Relaxed crystal structures

Cr3SbSe6 (R-3), relaxed in r2SCAN+rVV10:
{"group": "R-3", "cell": {"a": 6.397, "c": 19.602}, "sites": [["Cr", "3a", 0, 0, 0], ["Sb", "3b", 0, 0, 0.5], ["Cr", "6c", 0, 0, 0.3291], ["Se", "18f", 0.3383, 0.0004, 0.2627]]}

CrSiTe3 (P-31m), relaxed in r2SCAN+rVV10:
{"group": "P-31m", "cell": {"a": 6.809, "c": 7.052}, "sites": [["Cr", "2c", "1/3", "2/3", 0], ["Si", "2e", 0, 0, 0.1607], ["Te", "6k", 0.3595, 0, 0.2447]]}

AuCrSe2 (R-3m), relaxed in r2SCAN+rVV10:
{"group": "R-3m", "cell": {"a": 3.69, "c": 22.438}, "sites": [["Au", "3a", 0, 0, 0], ["Cr", "3b", 0, 0, 0.5], ["Se", "6c", 0, 0, 0.1073]]}

CrSiSe3 (P312), relaxed in r2SCAN+rVV10:
{"group": "P312", "cell": {"a": 6.28, "c": 6.319}, "sites": [["Cr", "1c", "1/3", "2/3", 0], ["Cr", "1f", "2/3", "1/3", 0.5], ["Si", "2g", 0, 0, 0.1804], ["Se", "6l", 0.3417, 0.3568, 0.2667]]}
